Relaxed crystal structures

BaRhIn (P21/c), relaxed in r2SCAN+rVV10:
{"group": "P2_1/c", "cell": {"a": 6.931, "b": 6.776, "c": 9.109, "beta": 126.76}, "sites": [["Ba", "4e", 0.1943, 0.1378, 0.409], ["Rh", "4e", 0.359, 0.6054, 0.3404], ["In", "4e", 0.3052, 0.6399, 0.606]]}

LaInTe (P4/nmm), relaxed in r2SCAN+rVV10:
{"group": "P4/nmm", "origin": 2, "cell": {"a": 4.507, "c": 9.059}, "sites": [["In", "2a", 0.75, 0.25, 0], ["La", "2c", 0.25, 0.25, 0.2992], ["Te", "2c", 0.25, 0.25, 0.6617]]}

KPtIn (P21/c), relaxed in r2SCAN+rVV10:
{"group": "P2_1/c", "cell": {"a": 6.801, "b": 6.739, "c": 8.77, "beta": 123.26}, "sites": [["K", "4e", 0.2026, 0.1178, 0.4138], ["Pt", "4e", 0.3722, 0.6035, 0.3383], ["In", "4e", 0.2669, 0.628, 0.5902]]}

PtInTe (R-3m), relaxed in r2SCAN+rVV10:
{"group": "R-3m", "cell": {"a": 4.364, "c": 26.666}, "sites": [["Te", "6c", 0, 0, 0.1126], ["Pt", "6c", 0, 0, 0.2624], ["In", "6c", 0, 0, 0.3665]]}

PtInTe (Pbca), relaxed in r2SCAN+rVV10:
{"group": "Pbca", "cell": {"a": 6.78, "b": 6.81, "c": 11.828}, "sites": [["Pt", "8c", 0.0145, 0.0978, 0.1185], ["In", "8c", 0.1673, 0.2444, 0.9254], ["Te", "8c", 0.1154, 0.0257, 0.6743]]}

AcInTe (P4/nmm), relaxed in PBEsol:
{"group": "P4/nmm", "origin": 2, "cell": {"a": 4.611, "c": 9.137}, "sites": [["In", "2a", 0.75, 0.25, 0], ["Ac", "2c", 0.25, 0.25, 0.3018], ["Te", "2c", 0.25, 0.25, 0.667]]}

LaInAs (P4/nmm), relaxed in r2SCAN+rVV10:
{"group": "P4/nmm", "origin": 2, "cell": {"a": 4.341, "c": 8.977}, "sites": [["In", "2c", 0.25, 0.25, 0.0428], ["As", "2c", 0.25, 0.25, 0.3399], ["La", "2c", 0.25, 0.25, 0.6749]]}

LaInSb (P4/nmm), relaxed in r2SCAN+rVV10:
{"group": "P4/nmm", "origin": 2, "cell": {"a": 4.548, "c": 9.385}, "sites": [["In", "2c", 0.25, 0.25, 0.0356], ["Sb", "2c", 0.25, 0.25, 0.3395], ["La", "2c", 0.25, 0.25, 0.6843]]}

LaInSb (P4/nmm), no spin, relaxed in r2SCAN+rVV10:
{"group": "P4/nmm", "origin": 2, "cell": {"a": 4.591, "c": 27.447}, "sites": [["In", "2a", 0.75, 0.25, 0], ["In", "2c", 0.25, 0.25, 0.0977], ["Sb", "2c", 0.25, 0.25, 0.2043], ["La", "2c", 0.25, 0.25, 0.3225], ["Sb", "2c", 0.25, 0.25, 0.4407], ["La", "2c", 0.25, 0.25, 0.5596], ["Sb", "2c", 0.25, 0.25, 0.6791], ["La", "2c", 0.25, 0.25, 0.7973], ["In", "2c", 0.25, 0.25, 0.9216]]}

LaInSb (P4/nmm), no spin, relaxed in r2SCAN+rVV10:
{"group": "P4/nmm", "origin": 2, "cell": {"a": 4.585, "c": 26.783}, "sites": [["In", "4f", 0.75, 0.25, 0.0924], ["In", "2c", 0.25, 0.25, 0.0043], ["Sb", "2c", 0.25, 0.25, 0.1959], ["La", "2c", 0.25, 0.25, 0.3177], ["Sb", "2c", 0.25, 0.25, 0.439], ["La", "2c", 0.25, 0.25, 0.5609], ["Sb", "2c", 0.25, 0.25, 0.683], ["La", "2c", 0.25, 0.25, 0.8032]]}

LaInSb (C2/m), no spin, relaxed in r2SCAN+rVV10:
{"group": "C2/m", "cell": {"a": 6.482, "b": 6.507, "c": 27.258, "beta": 90.1}, "sites": [["In", "4e", 0.25, 0.25, 0], ["In", "4i", 0.0694, 0, 0.0949], ["In", "4i", 0.563, 0, 0.0848], ["Sb", "4i", 0.2572, 0, 0.2002], ["La", "4i", 0.7567, 0, 0.2023], ["La", "4i", 0.2488, 0, 0.3206], ["Sb", "4i", 0.7487, 0, 0.3204], ["Sb", "4i", 0.2498, 0, 0.4399], ["La", "4i", 0.7497, 0, 0.4403]]}

LaInSb (P4/nmm), relaxed in r2SCAN+rVV10:
{"group": "P4/nmm", "origin": 2, "cell": {"a": 4.591, "c": 27.449}, "sites": [["In", "2a", 0.75, 0.25, 0], ["In", "2c", 0.25, 0.25, 0.0976], ["Sb", "2c", 0.25, 0.25, 0.2043], ["La", "2c", 0.25, 0.25, 0.3226], ["Sb", "2c", 0.25, 0.25, 0.4407], ["La", "2c", 0.25, 0.25, 0.5596], ["Sb", "2c", 0.25, 0.25, 0.6791], ["La", "2c", 0.25, 0.25, 0.7973], ["In", "2c", 0.25, 0.25, 0.9216]]}

LaInTe (P4/nmm), no spin, relaxed in r2SCAN+rVV10:
{"group": "P4/nmm", "origin": 2, "cell": {"a": 4.527, "c": 27.266}, "sites": [["In", "4f", 0.75, 0.25, 0.0886], ["In", "2c", 0.25, 0.25, 0.0021], ["Te", "2c", 0.25, 0.25, 0.2089], ["La", "2c", 0.25, 0.25, 0.326], ["Te", "2c", 0.25, 0.25, 0.4438], ["La", "2c", 0.25, 0.25, 0.5625], ["Te", "2c", 0.25, 0.25, 0.6845], ["La", "2c", 0.25, 0.25, 0.814]]}

LaInBi (P4/nmm), relaxed in r2SCAN+rVV10:
{"group": "P4/nmm", "origin": 2, "cell": {"a": 4.656, "c": 26.855}, "sites": [["In", "4f", 0.75, 0.25, 0.0873], ["In", "2c", 0.25, 0.25, 0.0022], ["Bi", "2c", 0.25, 0.25, 0.1934], ["La", "2c", 0.25, 0.25, 0.316], ["Bi", "2c", 0.25, 0.25, 0.4386], ["La", "2c", 0.25, 0.25, 0.5619], ["Bi", "2c", 0.25, 0.25, 0.6856], ["La", "2c", 0.25, 0.25, 0.8086]]}

LaInPo (P4/nmm), relaxed in PBEsol:
{"group": "P4/nmm", "origin": 2, "cell": {"a": 4.543, "c": 27.515}, "sites": [["In", "4f", 0.75, 0.25, 0.0877], ["In", "2c", 0.25, 0.25, 0.0016], ["Po", "2c", 0.25, 0.25, 0.2074], ["La", "2c", 0.25, 0.25, 0.3278], ["Po", "2c", 0.25, 0.25, 0.448], ["La", "2c", 0.25, 0.25, 0.5706], ["Po", "2c", 0.25, 0.25, 0.6915], ["La", "2c", 0.25, 0.25, 0.8187]]}

LaInSb (P4/nmm), relaxed in PBEsol:
{"group": "P4/nmm", "origin": 2, "cell": {"a": 4.543, "c": 27.24}, "sites": [["In", "2a", 0.75, 0.25, 0], ["In", "2c", 0.25, 0.25, 0.0988], ["Sb", "2c", 0.25, 0.25, 0.2058], ["La", "2c", 0.25, 0.25, 0.3235], ["Sb", "2c", 0.25, 0.25, 0.441], ["La", "2c", 0.25, 0.25, 0.5593], ["Sb", "2c", 0.25, 0.25, 0.6783], ["La", "2c", 0.25, 0.25, 0.7956], ["In", "2c", 0.25, 0.25, 0.9198]]}
